Relaxed point defects in Al17O21N3 (P1)

Each is one defect in a periodic cell, named by the atoms that it adds and removes. Nearby atoms may have rearranged, and its site needn't be the most stable one. Unless it was free, the lattice is the bulk crystal's, which may come from another functional.

One interstitial N atom (Al34N7O42, charge +2, atomic moments summing to 0.7 μB), loosely relaxed in r2SCAN:
83
Lattice="2.8381 -3.8657 -8.3717 5.5998 -7.9232 0.0009 -5.7124 -7.9225 -0.0019" pbc="T T T"
Al 8.403 -11.792 -8.364
O 5.602 -9.923 -8.356
O 2.804 -13.742 -8.259
Al 2.767 -11.789 -8.325
O 0.025 -9.852 -8.31
O 2.848 -9.835 -8.325
O -0.059 -13.634 -8.216
O 5.622 -13.632 -8.194
O 2.839 -5.815 -8.23
Al 1.339 -13.882 -7.034
Al 4.235 -13.866 -7.015
O -1.57 -11.85 -6.958
Al 4.302 -5.964 -7.017
Al 1.412 -5.935 -6.973
Al 2.76 -16.712 -6.893
O 1.359 -15.693 -6.879
O 4.179 -15.695 -6.864
O 1.515 -11.91 -6.888
O 4.083 -11.9 -6.911
O 7.165 -11.894 -6.899
Al -0.013 -10.925 -6.945
Al 5.624 -10.917 -6.937
Al 2.88 -8.779 -6.849
O 1.446 -7.759 -6.788
O 4.295 -7.771 -6.793
Al -0.054 -7.932 -5.76
O -0.033 -13.848 -5.683
Al 0.027 -15.859 -5.633
O 2.844 -13.774 -5.642
O 0.029 -5.97 -5.629
O 3.008 -5.764 -5.59
Al 2.818 -11.911 -5.48
Al -2.869 -11.833 -5.488
O -2.785 -9.901 -5.471
O 5.613 -9.858 -5.488
O -0.026 -9.827 -5.478
O 2.82 -9.922 -5.423
N 1.211 -8.084 -4.254
Al 0.055 -12.769 -4.221
O 4.185 -11.794 -4.162
O -1.442 -11.74 -4.228
O -1.303 -7.956 -4.157
O 4.401 -8.026 -4.217
N 1.265 -15.9 -4.129
Al 2.724 -14.826 -4.129
N 1.551 -11.853 -4.13
Al 1.358 -10.066 -4.119
Al -4.272 -9.87 -4.125
Al -1.453 -9.87 -4.136
Al 4.231 -9.887 -4.129
Al 0.116 -4.895 -4.1
N 1.583 -3.824 -4.104
Al 3.591 -6.416 -3.949
N 2.159 -7.569 -3.781
O -0.451 -13.919 -2.978
Al -0.055 -15.808 -2.758
O -2.807 -9.897 -2.78
O 2.792 -9.942 -2.806
O -0.039 -9.818 -2.835
O 5.592 -9.839 -2.804
O 0.028 -6.017 -2.661
O 2.747 -13.795 -2.59
Al 2.737 -11.875 -2.637
Al -0.187 -7.888 -2.618
O 2.791 -5.69 -2.502
Al 2.713 -3.832 -2.533
O -1.453 -4.062 -1.467
O 1.312 -12.004 -1.443
O -1.496 -11.926 -1.446
Al -0.076 -10.939 -1.368
N 4.334 -7.791 -1.386
Al -0.07 -2.996 -1.355
Al -2.854 -8.807 -1.314
Al 2.838 -8.811 -1.336
O 1.261 -7.853 -1.344
O -4.367 -7.751 -1.324
N -1.374 -7.802 -1.281
O 1.349 -3.992 -1.335
Al -1.455 -5.893 -1.224
Al 4.142 -5.865 -1.203
Al 1.416 -5.825 -1.223
Al 1.468 -13.769 -1.112
O -0.056 -13.87 -0.014

One interstitial N atom (Al34N7O42, charge +4, atomic moments summing to 0.7 μB), loosely relaxed in r2SCAN:
83
Lattice="2.8381 -3.8657 -8.3717 5.5998 -7.9232 0.0009 -5.7124 -7.9225 -0.0019" pbc="T T T"
O 2.797 -13.725 -8.27
Al 2.751 -11.786 -8.309
O 0.011 -9.839 -8.284
O 2.868 -9.841 -8.327
Al 2.842 -3.882 -8.31
O 5.61 -13.666 -8.172
O -0.075 -13.635 -8.203
O 2.83 -5.824 -8.217
Al 1.33 -13.885 -7.041
Al 4.208 -13.872 -7.017
Al 4.295 -5.982 -7.009
Al 1.398 -5.942 -6.958
Al 2.727 -16.724 -6.913
O 1.333 -15.699 -6.906
O 4.136 -15.703 -6.91
O -1.567 -11.861 -6.926
O 1.513 -11.913 -6.869
O 4.087 -11.894 -6.913
O 7.165 -11.91 -6.897
Al -0.008 -10.935 -6.937
Al 5.632 -10.931 -6.921
Al 2.879 -8.796 -6.849
O 4.288 -7.789 -6.782
O 1.435 -7.774 -6.747
Al -0.126 -7.956 -5.819
O -0.064 -13.862 -5.65
O 2.843 -13.781 -5.655
Al 0.03 -15.859 -5.645
O 0.013 -5.989 -5.619
O 2.98 -5.786 -5.561
Al 2.832 -11.928 -5.482
Al -2.873 -11.836 -5.477
O -2.777 -9.905 -5.483
O 0.006 -9.805 -5.458
O 5.606 -9.845 -5.491
O 2.802 -9.904 -5.399
N 1.254 -7.834 -4.377
N 1.288 -15.898 -4.159
Al 0.073 -12.772 -4.206
O -1.439 -11.749 -4.211
O -1.289 -7.951 -4.173
O 4.401 -8.009 -4.173
Al 2.736 -14.813 -4.135
N 1.574 -11.89 -4.124
O 4.184 -11.783 -4.15
Al 1.374 -10.134 -4.149
Al -4.252 -9.859 -4.143
Al -1.452 -9.862 -4.142
Al 4.238 -9.885 -4.125
Al 0.104 -4.888 -4.097
N 1.563 -3.806 -4.102
Al 3.669 -6.384 -3.986
N 2.12 -7.667 -3.678
O -0.423 -13.924 -2.925
O 0.024 -9.745 -2.886
Al 0.028 -15.777 -2.801
O -2.795 -9.882 -2.788
O 2.778 -9.919 -2.821
O 5.566 -9.779 -2.753
O 0.033 -6.026 -2.668
O 2.752 -13.804 -2.577
Al 2.756 -11.895 -2.634
Al -0.262 -7.861 -2.592
O 2.818 -5.716 -2.554
Al 2.715 -3.819 -2.559
O 1.316 -11.986 -1.453
O -1.487 -11.876 -1.485
O -1.442 -4.055 -1.455
Al -0.055 -10.899 -1.386
O 1.245 -7.852 -1.362
Al -1.512 -13.686 -1.262
Al 2.75 -8.89 -1.303
Al -2.873 -8.818 -1.303
O -4.406 -7.758 -1.319
N 4.279 -7.845 -1.326
Al 1.417 -5.845 -1.259
O 1.381 -4.016 -1.336
Al -0.039 -3.015 -1.342
N -1.408 -7.792 -1.247
Al -1.466 -5.881 -1.192
Al 1.475 -13.75 -1.106
O 2.85 -6.17 -0.07
O -0.078 -13.893 -0.044

One interstitial N atom (Al34N7O42, charge -2, atomic moments summing to 0.8 μB), loosely relaxed in r2SCAN:
83
Lattice="2.8381 -3.8657 -8.3717 5.5998 -7.9232 0.0009 -5.7124 -7.9225 -0.0019" pbc="T T T"
O 2.832 -13.715 -8.266
Al -2.771 -11.746 -8.326
O 2.909 -5.861 -8.254
O 0.009 -13.653 -8.196
O 5.645 -13.638 -8.226
N 3.486 -17.908 -8.099
O 1.502 -17.631 -7.648
Al -0.187 -10.77 -7.071
Al -1.367 -13.893 -6.979
Al 1.379 -13.751 -6.977
Al 4.271 -13.816 -7.002
O 1.5 -11.822 -6.958
O 4.133 -11.845 -6.95
Al 5.831 -10.733 -7.043
Al 1.439 -5.94 -7.025
Al 2.81 -16.715 -6.869
O 7.21 -12.013 -6.883
Al 2.905 -8.775 -6.949
O 1.47 -7.755 -6.871
O -1.496 -12.035 -6.825
O 4.346 -7.774 -6.781
O 4.234 -15.609 -6.748
O 1.5 -15.483 -6.7
O 0.046 -5.906 -5.653
Al 0.089 -15.771 -5.582
O -0.018 -13.823 -5.599
O 2.879 -13.644 -5.618
Al 0.07 -7.875 -5.632
O 2.903 -5.865 -5.609
Al 2.812 -11.794 -5.538
O 2.898 -9.873 -5.499
O -0.062 -9.803 -5.532
O 5.635 -9.783 -5.475
Al 2.856 -3.973 -5.47
O -2.76 -9.929 -5.378
Al 2.748 -14.827 -4.195
N 1.538 -11.71 -4.173
O 4.194 -11.713 -4.205
Al 1.415 -9.845 -4.168
Al 4.269 -9.811 -4.158
O -1.346 -7.958 -4.166
N 1.301 -7.97 -4.164
Al 0.087 -4.838 -4.178
N 1.276 -15.885 -4.094
Al 0.069 -12.78 -4.101
O -1.469 -11.791 -4.135
Al -4.221 -9.851 -4.119
Al -1.416 -9.873 -4.139
O 4.328 -7.923 -4.13
Al 2.798 -6.929 -4.14
N 1.574 -3.828 -4.128
O -0.047 -9.861 -2.862
O -2.767 -9.956 -2.773
O 2.888 -9.872 -2.822
O 5.617 -9.806 -2.836
Al -0.008 -7.898 -2.792
Al -0.019 -15.73 -2.714
O 2.817 -13.729 -2.713
Al -2.89 -11.844 -2.665
Al 2.771 -11.781 -2.705
O 0.005 -5.948 -2.731
O 2.811 -5.84 -2.666
O 0.065 -13.847 -2.644
O -1.383 -4.02 -1.56
O 1.418 -11.87 -1.461
O -1.463 -11.997 -1.448
Al -0.052 -10.931 -1.376
O -4.275 -7.935 -1.354
O 1.283 -7.909 -1.416
N -1.274 -7.826 -1.417
Al -1.425 -5.907 -1.372
Al 1.325 -5.824 -1.42
O 1.419 -4 -1.449
Al 0.009 -2.975 -1.411
Al 1.46 -13.71 -1.326
Al -2.751 -8.849 -1.331
Al 2.881 -8.779 -1.324
N 4.398 -7.759 -1.315
Al 4.032 -5.897 -1.062
O 2.425 -6.153 -0.164
O -2.688 -5.978 -0.134
O -0.035 -5.931 -0.063
Al -0.026 -7.889 -0.024

One interstitial Al atom (Al35N6O42, charge +3), loosely relaxed in r2SCAN:
83
Lattice="2.8381 -3.8657 -8.3717 5.5998 -7.9232 0.0009 -5.7124 -7.9225 -0.0019" pbc="T T T"
O 2.818 -17.759 -8.36
Al 2.763 -11.816 -8.358
O 2.82 -9.845 -8.35
Al 2.828 -3.886 -8.353
Al 0.006 -7.844 -8.313
O 5.61 -13.855 -8.215
O 2.816 -13.776 -8.232
O -0.056 -13.673 -8.201
O 2.829 -5.85 -8.219
Al 1.316 -13.897 -7.014
Al 4.297 -5.981 -6.994
Al 2.777 -16.737 -6.882
O 4.315 -15.71 -6.919
Al 4.187 -13.803 -6.905
O -1.584 -11.895 -6.927
O 1.49 -11.893 -6.926
O 4.098 -11.912 -6.914
O 7.125 -11.908 -6.919
Al -0.047 -10.909 -6.944
Al 5.619 -10.859 -6.935
Al 2.858 -8.816 -6.869
O 1.318 -7.793 -6.948
Al 1.444 -5.877 -6.897
O 1.386 -15.701 -6.827
O 4.247 -7.784 -6.761
Al -0.01 -15.831 -5.582
O -0.059 -13.866 -5.646
O 2.815 -13.765 -5.625
O -0.004 -5.94 -5.63
O 2.844 -5.842 -5.626
Al 2.731 -11.869 -5.484
O -2.793 -9.924 -5.471
O 2.839 -9.942 -5.455
O -0.065 -9.81 -5.506
O 5.577 -9.835 -5.467
Al 0.031 -7.88 -5.47
Al 2.831 -3.94 -5.464
O -1.501 -11.787 -4.183
O -1.373 -7.962 -4.188
N 1.214 -15.914 -4.104
Al 2.689 -14.874 -4.134
Al -0.015 -12.832 -4.129
N 1.456 -11.777 -4.128
O 4.133 -11.801 -4.122
Al -4.275 -9.879 -4.109
Al -1.448 -9.893 -4.124
Al 1.38 -9.88 -4.118
Al 4.213 -9.863 -4.123
N 1.302 -7.977 -4.115
O 4.275 -7.97 -4.132
Al 2.785 -6.919 -4.101
Al 0.08 -4.881 -4.091
N 1.545 -3.843 -4.13
Al 2.732 -11.873 -2.773
O 2.826 -9.965 -2.775
O -2.818 -9.948 -2.794
O 5.57 -9.865 -2.807
O -0.057 -9.849 -2.825
Al -0.002 -7.89 -2.725
Al 5.608 -7.885 -2.749
O -0.037 -13.881 -2.639
O 2.762 -13.776 -2.632
O -0.018 -5.953 -2.625
O 2.805 -5.853 -2.615
Al 2.765 -3.926 -2.638
O -1.473 -11.988 -1.486
Al 1.324 -13.877 -1.353
Al -0.094 -10.936 -1.381
N -1.325 -7.853 -1.36
Al -1.425 -6.002 -1.353
O 1.381 -4.033 -1.393
Al -0.012 -3 -1.36
O 1.455 -11.944 -1.288
Al -2.814 -8.876 -1.329
Al 2.847 -8.832 -1.341
O 1.308 -7.86 -1.284
O -4.326 -7.837 -1.286
N 4.342 -7.836 -1.343
Al 4.171 -5.92 -1.257
O -1.542 -4.038 -1.326
Al 1.44 -5.851 -1.232
O 2.787 -6.033 -0.008
O -2.86 -5.881 -0.006

O in place of one Al atom (Al33N6O43, charge +1, atomic moments summing to 1.5 μB), loosely relaxed in r2SCAN:
82
Lattice="2.8381 -3.8657 -8.3717 5.5998 -7.9232 0.0009 -5.7124 -7.9225 -0.0019" pbc="T T T"
O 2.791 -13.713 -8.267
Al -2.844 -11.797 -8.338
Al 2.752 -11.767 -8.341
O 2.855 -9.818 -8.341
O 2.845 -5.811 -8.308
O -0.073 -13.627 -8.196
O 5.604 -13.646 -8.191
Al 1.308 -13.876 -7.017
Al 4.213 -13.845 -7.02
O -1.549 -11.819 -6.951
O 7.158 -11.849 -6.957
Al -0.021 -10.874 -6.969
Al 4.269 -5.984 -6.989
Al 1.433 -5.923 -6.998
Al 2.716 -16.723 -6.908
O 1.328 -15.683 -6.867
O 4.128 -15.679 -6.873
O 1.505 -11.867 -6.908
O 4.078 -11.877 -6.927
Al 5.638 -10.906 -6.935
Al 2.868 -8.771 -6.842
O 1.402 -7.784 -6.756
O 4.291 -7.794 -6.796
O 2.855 -5.729 -5.855
Al -0.112 -7.9 -5.772
O -0.048 -13.855 -5.653
O 2.829 -13.743 -5.659
Al -0.023 -15.823 -5.571
O -0.003 -5.971 -5.638
Al 2.785 -11.888 -5.481
O -2.76 -9.907 -5.481
O 5.631 -9.857 -5.498
O 0.015 -9.757 -5.476
Al 2.841 -3.968 -5.486
O 2.831 -9.912 -5.424
N 1.336 -15.889 -4.152
Al 2.76 -14.803 -4.155
O 4.171 -11.769 -4.17
O -1.467 -11.742 -4.195
O -1.262 -7.929 -4.19
Al -0.027 -12.846 -4.136
N 1.493 -11.833 -4.136
Al 1.406 -10.017 -4.146
Al -4.243 -9.857 -4.143
Al -1.435 -9.872 -4.148
Al 4.268 -9.838 -4.122
O 4.485 -8.059 -4.134
N 1.469 -7.907 -4.131
O 2.31 -7.066 -4.119
Al 0.114 -4.882 -4.119
N 1.563 -3.809 -4.135
O 0.014 -9.74 -2.879
Al 0.009 -15.741 -2.842
O -2.78 -9.903 -2.806
O 2.803 -9.911 -2.818
O 5.621 -9.815 -2.781
Al 2.743 -11.855 -2.659
Al -0.168 -7.831 -2.653
O 0.03 -5.987 -2.675
O -0.039 -13.876 -2.639
O 2.775 -13.767 -2.632
Al 2.761 -3.901 -2.63
O 2.813 -5.713 -2.463
O -1.446 -11.883 -1.493
O -1.431 -4.046 -1.483
O 1.372 -11.917 -1.42
Al -0.039 -10.886 -1.398
O 1.265 -7.848 -1.38
O 1.398 -3.987 -1.358
Al -0.021 -3.006 -1.384
Al -1.509 -13.738 -1.338
Al 1.363 -13.747 -1.262
Al 2.769 -8.862 -1.331
Al -2.858 -8.835 -1.321
O -4.386 -7.815 -1.329
N -1.378 -7.796 -1.315
N 4.277 -7.824 -1.316
Al 1.464 -5.811 -1.256
Al -1.485 -5.878 -1.239
O -0.08 -13.887 -0.022
O 2.846 -6.133 -0.039
O -2.884 -5.991 -0.015

O in place of one Al atom (Al33N6O43, charge -1, atomic moments summing to 1.6 μB), loosely relaxed in r2SCAN:
82
Lattice="2.8381 -3.8657 -8.3717 5.5998 -7.9232 0.0009 -5.7124 -7.9225 -0.0019" pbc="T T T"
O 2.811 -13.728 -8.257
Al 2.782 -11.769 -8.349
O 5.626 -9.896 -8.347
O 2.851 -9.813 -8.337
O 2.858 -5.799 -8.324
O -0.046 -13.62 -8.197
O 5.633 -13.61 -8.202
Al 1.329 -13.869 -7.01
Al 4.251 -13.849 -7.018
O -1.543 -11.805 -6.975
O 7.162 -11.828 -6.95
Al -0.02 -10.869 -6.988
Al 5.643 -10.888 -6.95
Al 4.273 -5.954 -6.997
Al 1.461 -5.913 -6.999
Al 2.759 -16.709 -6.897
O 1.516 -11.867 -6.916
O 4.088 -11.88 -6.919
O 1.362 -15.674 -6.846
O 4.182 -15.675 -6.835
Al 2.882 -8.745 -6.844
O 1.419 -7.768 -6.819
O 4.308 -7.768 -6.816
O 2.878 -5.702 -5.872
O -0.029 -13.835 -5.661
Al -0.026 -7.898 -5.717
Al -0.017 -15.819 -5.57
O 2.841 -13.743 -5.649
O 0.014 -5.949 -5.637
Al 2.791 -11.882 -5.483
O -2.764 -9.9 -5.474
O 5.646 -9.865 -5.503
O -0.013 -9.792 -5.495
Al 2.844 -3.968 -5.494
O 2.836 -9.916 -5.444
O 4.178 -11.778 -4.179
O -1.458 -11.745 -4.203
O 4.484 -8.078 -4.195
O -1.299 -7.947 -4.173
N 1.309 -15.896 -4.127
Al 2.746 -14.827 -4.146
Al -0.019 -12.847 -4.127
N 1.499 -11.819 -4.141
Al 1.394 -9.992 -4.137
Al -4.25 -9.863 -4.13
Al -1.442 -9.877 -4.14
Al 4.266 -9.842 -4.138
N 1.249 -8.016 -4.132
O 2.257 -7.272 -4.128
Al 0.136 -4.886 -4.111
N 1.581 -3.816 -4.133
O -0.021 -9.797 -2.857
Al -0.091 -15.763 -2.797
O -2.781 -9.915 -2.79
O 2.816 -9.913 -2.818
O 5.632 -9.863 -2.83
Al 2.742 -11.842 -2.661
Al -0.096 -7.845 -2.672
O 0.019 -5.973 -2.66
O -0.016 -13.86 -2.646
O 2.791 -13.763 -2.647
Al 2.771 -3.92 -2.614
O 2.802 -5.702 -2.443
O -1.444 -11.903 -1.466
O -1.431 -4.039 -1.494
O 1.387 -11.921 -1.414
Al -0.038 -10.911 -1.388
Al 2.873 -8.78 -1.351
N 4.367 -7.799 -1.38
O 1.385 -3.963 -1.359
Al -0.032 -2.987 -1.397
Al 1.366 -13.763 -1.281
Al -2.831 -8.821 -1.325
O -4.333 -7.803 -1.325
N -1.335 -7.803 -1.329
O 1.293 -7.841 -1.338
Al -1.464 -5.883 -1.263
Al 4.162 -5.891 -1.295
Al 1.477 -5.79 -1.235
Al -0.113 -15.831 -0.011
O -0.044 -13.856 -0.002
O -2.859 -5.989 -0.034

O in place of one Al atom (Al33N6O43, charge -3), loosely relaxed in r2SCAN:
82
Lattice="2.8381 -3.8657 -8.3717 5.5998 -7.9232 0.0009 -5.7124 -7.9225 -0.0019" pbc="T T T"
O 2.853 -5.798 -8.364
Al 2.782 -11.766 -8.336
O 5.627 -9.906 -8.315
O 2.851 -9.807 -8.308
O 2.816 -13.733 -8.232
O -0.039 -13.612 -8.201
O 5.621 -13.583 -8.207
Al 1.337 -13.853 -6.99
Al 4.275 -13.83 -6.957
O -1.542 -11.79 -7.019
O 7.167 -11.804 -6.976
Al -0.019 -10.861 -7.013
Al 1.453 -5.935 -7.042
Al 4.271 -5.946 -7.021
Al 2.759 -16.694 -6.889
O 1.506 -11.867 -6.921
O 4.074 -11.884 -6.895
Al 5.626 -10.918 -6.914
O 1.407 -7.771 -6.901
O 1.354 -15.664 -6.84
O 4.18 -15.665 -6.815
Al 2.863 -8.716 -6.815
O 4.305 -7.751 -6.819
O 2.882 -5.637 -5.928
O -0.046 -13.821 -5.663
Al 0.009 -7.934 -5.699
O 0.083 -5.987 -5.675
Al -0.036 -15.826 -5.554
O 2.814 -13.726 -5.636
Al -2.845 -11.832 -5.54
O -2.809 -9.906 -5.485
O 2.789 -9.879 -5.468
O 5.642 -9.87 -5.498
O -0.126 -9.839 -5.548
Al 2.772 -11.842 -5.441
O -1.473 -11.736 -4.208
O 4.469 -8.088 -4.201
O 2.026 -7.092 -4.223
N 1.279 -15.903 -4.129
Al 2.715 -14.824 -4.142
Al -0.037 -12.813 -4.133
N 1.429 -11.761 -4.144
O 3.995 -11.641 -4.133
Al -1.467 -9.86 -4.142
Al 1.364 -9.902 -4.119
Al 4.212 -9.843 -4.132
N 1.015 -8.1 -4.148
O -1.455 -7.984 -4.138
Al 1.091 -5.59 -4.086
N 1.643 -3.862 -4.127
Al 1.412 -1.986 -4.128
Al -0.118 -15.762 -2.819
O -2.825 -9.917 -2.772
O -0.117 -9.854 -2.815
O 2.77 -9.871 -2.778
O 5.625 -9.857 -2.83
O -0.036 -13.846 -2.657
O 2.772 -13.757 -2.655
Al 2.764 -11.813 -2.719
Al -0.095 -7.887 -2.693
Al -2.932 -11.792 -2.567
O 0.092 -6.01 -2.591
O 2.778 -5.648 -2.408
O -1.45 -4.048 -1.48
O -1.443 -11.903 -1.422
O 1.395 -11.919 -1.421
Al -0.029 -10.914 -1.368
Al 2.849 -8.751 -1.362
N 4.356 -7.777 -1.387
Al -0.049 -3.018 -1.442
Al 1.376 -13.747 -1.301
Al -2.833 -8.802 -1.33
O -4.339 -7.791 -1.335
N -1.332 -7.802 -1.322
O 1.288 -7.843 -1.278
Al -1.44 -5.878 -1.305
Al 4.154 -5.881 -1.283
O 1.392 -3.947 -1.316
Al 1.459 -5.79 -1.182
O -2.853 -5.992 -0.064
Al -0.12 -15.827 -0.031
O -0.041 -13.836 -0.006

O in place of one Al atom (Al33N6O43, charge -5), loosely relaxed in r2SCAN:
82
Lattice="2.8381 -3.8657 -8.3717 5.5998 -7.9232 0.0009 -5.7124 -7.9225 -0.0019" pbc="T T T"
O 0.057 -9.736 -8.357
O 2.723 -17.7 -8.333
O 2.788 -13.751 -8.311
O -0.053 -13.65 -8.211
O 5.586 -13.614 -8.184
O 2.806 -5.813 -8.226
Al 1.307 -13.859 -7.025
Al 4.199 -13.866 -7.006
O 1.476 -11.899 -6.981
O 4.061 -11.888 -6.968
Al -0.043 -10.868 -7.029
Al 5.617 -10.874 -7.019
Al 1.395 -5.921 -7.026
Al 4.272 -5.948 -7.034
Al 2.735 -16.697 -6.856
O 1.334 -15.658 -6.871
O -1.576 -11.891 -6.906
O 7.148 -11.872 -6.947
Al 2.815 -8.79 -6.909
O 1.407 -7.733 -6.873
O 4.184 -15.676 -6.808
O 4.231 -7.758 -6.835
O -0.055 -13.825 -5.697
O 2.745 -13.771 -5.712
O 5.77 -9.782 -5.708
O 0 -5.92 -5.678
O 2.806 -5.774 -5.667
O 2.685 -9.949 -5.61
O -0.076 -9.804 -5.553
Al 0.044 -7.896 -5.632
Al 5.626 -7.941 -5.591
Al 2.788 -11.803 -5.481
O -2.713 -9.945 -5.528
Al 2.804 -3.891 -5.489
O 4.04 -12.115 -4.215
O -1.481 -11.84 -4.241
N 1.462 -11.768 -4.172
Al -1.399 -9.901 -4.205
O -1.378 -7.922 -4.209
N 1.274 -7.929 -4.165
O 4.313 -7.631 -4.241
Al 2.761 -6.875 -4.183
N 1.19 -15.928 -4.133
Al 2.661 -14.846 -4.143
Al 0.018 -12.857 -4.132
Al 1.523 -9.832 -4.134
Al 0.022 -4.89 -4.123
N 1.516 -3.822 -4.126
Al 6.641 -9.928 -4.022
O 5.012 -9.964 -3.18
O -0.009 -9.808 -2.912
Al 5.44 -8.129 -2.855
O -2.445 -10.031 -2.798
Al -0.056 -7.878 -2.787
Al 2.803 -11.77 -2.739
O 0.013 -5.984 -2.67
O 2.8 -5.834 -2.668
O -0.041 -13.86 -2.626
O 2.735 -13.772 -2.641
Al -2.94 -11.778 -2.635
O 2.55 -9.954 -2.635
O -4.508 -9.557 -2.04
Al 0.012 -2.86 -1.605
O -1.47 -12.003 -1.492
Al -0.075 -10.918 -1.482
O -1.387 -4.034 -1.526
O 1.349 -11.933 -1.415
Al -2.971 -8.888 -1.429
N -1.374 -7.822 -1.409
N 4.347 -7.849 -1.372
O 1.38 -4.076 -1.431
Al -1.494 -13.853 -1.347
Al 1.374 -13.719 -1.259
Al 2.819 -8.847 -1.343
O 1.279 -7.825 -1.329
Al -1.484 -5.886 -1.311
Al 1.412 -5.859 -1.313
O -4.219 -7.558 -1.03
O 2.78 -6.072 -0.117
Al -5.681 -7.911 -0.021
Al -0.122 -7.93 -0.042
O 0.006 -5.976 -0.021

O in place of one Al atom (Al33N6O43, charge +2, atomic moments summing to 0.7 μB), loosely relaxed in r2SCAN:
82
Lattice="2.8381 -3.8657 -8.3717 5.5998 -7.9232 0.0009 -5.7124 -7.9225 -0.0019" pbc="T T T"
O -0.055 -9.844 -8.367
O 2.786 -13.708 -8.273
Al -2.853 -11.792 -8.326
Al 2.745 -11.769 -8.333
O 2.85 -9.821 -8.346
O 2.83 -5.814 -8.294
O -0.081 -13.626 -8.194
O 5.605 -13.648 -8.186
Al 1.303 -13.876 -7.025
Al 4.203 -13.849 -7.029
Al -0.026 -10.882 -6.966
Al 4.262 -5.978 -6.992
Al 1.421 -5.916 -6.982
Al 2.705 -16.725 -6.922
O 1.32 -15.686 -6.88
O 4.113 -15.682 -6.897
O 1.5 -11.87 -6.899
O 4.071 -11.873 -6.925
O -1.558 -11.823 -6.931
O 7.147 -11.85 -6.946
Al 5.627 -10.901 -6.935
Al 2.864 -8.781 -6.856
O 4.275 -7.791 -6.795
O 1.407 -7.781 -6.722
Al -0.137 -7.908 -5.81
O 2.85 -5.724 -5.827
O -0.06 -13.858 -5.655
O 2.83 -13.756 -5.663
Al -0.017 -15.817 -5.608
O -0.01 -5.98 -5.633
Al 2.778 -11.908 -5.482
O -2.769 -9.891 -5.479
O 5.612 -9.84 -5.499
O 0.022 -9.748 -5.464
Al 2.834 -3.95 -5.484
O 2.807 -9.893 -5.409
N 1.306 -15.894 -4.152
Al 2.744 -14.799 -4.152
O 4.159 -11.782 -4.17
O -1.475 -11.736 -4.19
O -1.232 -7.924 -4.195
Al -0.038 -12.862 -4.132
N 1.49 -11.87 -4.135
Al 1.382 -10.08 -4.149
Al -4.253 -9.859 -4.142
Al -1.444 -9.863 -4.146
Al 4.258 -9.871 -4.13
O 4.474 -8.05 -4.143
N 1.673 -7.775 -4.147
O 2.604 -7.099 -4.125
Al 0.106 -4.883 -4.121
N 1.547 -3.803 -4.134
O 0.029 -9.723 -2.893
Al 0 -15.735 -2.801
O -2.785 -9.889 -2.806
O 2.787 -9.895 -2.839
O 5.593 -9.801 -2.781
Al 2.738 -11.872 -2.66
O 0.058 -6.014 -2.698
O -0.051 -13.877 -2.631
O 2.781 -13.779 -2.625
Al -0.19 -7.839 -2.623
Al 2.766 -3.889 -2.635
O 2.818 -5.718 -2.487
O -1.455 -11.874 -1.499
O -1.429 -4.051 -1.488
O 1.374 -11.912 -1.422
Al -0.039 -10.887 -1.397
O 1.266 -7.845 -1.389
O 1.404 -3.989 -1.366
Al -0.018 -3.011 -1.381
Al -1.504 -13.731 -1.337
Al 1.361 -13.743 -1.255
Al 2.771 -8.866 -1.324
Al -2.866 -8.833 -1.313
O -4.39 -7.815 -1.316
N -1.39 -7.793 -1.298
N 4.292 -7.841 -1.325
Al 1.454 -5.812 -1.275
Al -1.502 -5.881 -1.218
O 2.842 -6.14 -0.058
O -0.087 -13.892 -0.025

O in place of one Al atom (Al33N6O43, charge -2, atomic moments summing to 0.8 μB), loosely relaxed in r2SCAN:
82
Lattice="2.8381 -3.8657 -8.3717 5.5998 -7.9232 0.0009 -5.7124 -7.9225 -0.0019" pbc="T T T"
Al 2.774 -11.772 -8.34
O 5.627 -9.908 -8.328
O 2.846 -9.813 -8.322
O 2.852 -5.806 -8.349
O 2.806 -13.731 -8.246
O -0.051 -13.617 -8.2
O 5.616 -13.6 -8.201
Al 1.45 -5.936 -7.054
Al 1.324 -13.858 -6.997
Al 4.252 -13.832 -6.978
O -1.544 -11.801 -6.99
O 7.165 -11.817 -6.968
Al -0.017 -10.86 -6.991
Al 4.264 -5.953 -7.009
Al 2.747 -16.695 -6.899
O 1.505 -11.87 -6.919
O 4.077 -11.888 -6.906
Al 5.63 -10.912 -6.921
O 1.344 -15.667 -6.844
O 4.169 -15.664 -6.829
Al 2.864 -8.736 -6.835
O 1.404 -7.776 -6.848
O 4.294 -7.759 -6.819
O 2.853 -5.671 -5.895
O -0.054 -13.828 -5.661
Al -0.036 -7.92 -5.703
O 0.068 -5.996 -5.657
Al -0.041 -15.825 -5.556
O 2.819 -13.732 -5.644
Al -2.84 -11.84 -5.536
O -2.784 -9.898 -5.487
O 2.8 -9.89 -5.471
O 5.65 -9.866 -5.5
O -0.066 -9.796 -5.514
Al 2.782 -11.856 -5.444
O -1.46 -11.731 -4.212
O 4.453 -8.093 -4.2
O -1.394 -7.96 -4.162
O 1.999 -7.033 -4.173
N 1.287 -15.898 -4.13
Al 2.722 -14.818 -4.144
Al -0.032 -12.826 -4.13
N 1.439 -11.776 -4.145
O 4.019 -11.664 -4.135
Al -1.456 -9.864 -4.141
Al 1.406 -9.927 -4.128
Al 4.235 -9.86 -4.135
N 1.132 -8.051 -4.124
Al 0.934 -5.465 -4.099
N 1.645 -3.832 -4.131
Al 1.428 -1.963 -4.13
Al -0.119 -15.768 -2.818
O -2.8 -9.91 -2.778
O 2.781 -9.882 -2.781
O 5.636 -9.856 -2.829
O -0.067 -9.806 -2.84
O -0.043 -13.855 -2.653
Al 2.771 -11.825 -2.714
Al -0.125 -7.875 -2.683
O 2.775 -13.762 -2.648
Al -2.927 -11.799 -2.577
O 0.073 -6.012 -2.608
O 2.767 -5.677 -2.435
O -1.441 -11.906 -1.452
O -1.444 -4.049 -1.47
O 1.393 -11.919 -1.426
Al -0.027 -10.909 -1.385
Al 2.85 -8.77 -1.351
N 4.351 -7.789 -1.386
Al -0.042 -3.016 -1.437
Al 1.368 -13.749 -1.295
Al -2.844 -8.805 -1.323
O -4.346 -7.794 -1.328
N -1.346 -7.799 -1.321
O 1.282 -7.849 -1.304
Al -1.463 -5.877 -1.281
Al 4.155 -5.892 -1.296
O 1.395 -3.958 -1.334
Al 1.46 -5.793 -1.183
Al -0.122 -15.827 -0.028
O -0.049 -13.845 -0.008
O -2.864 -5.99 -0.043
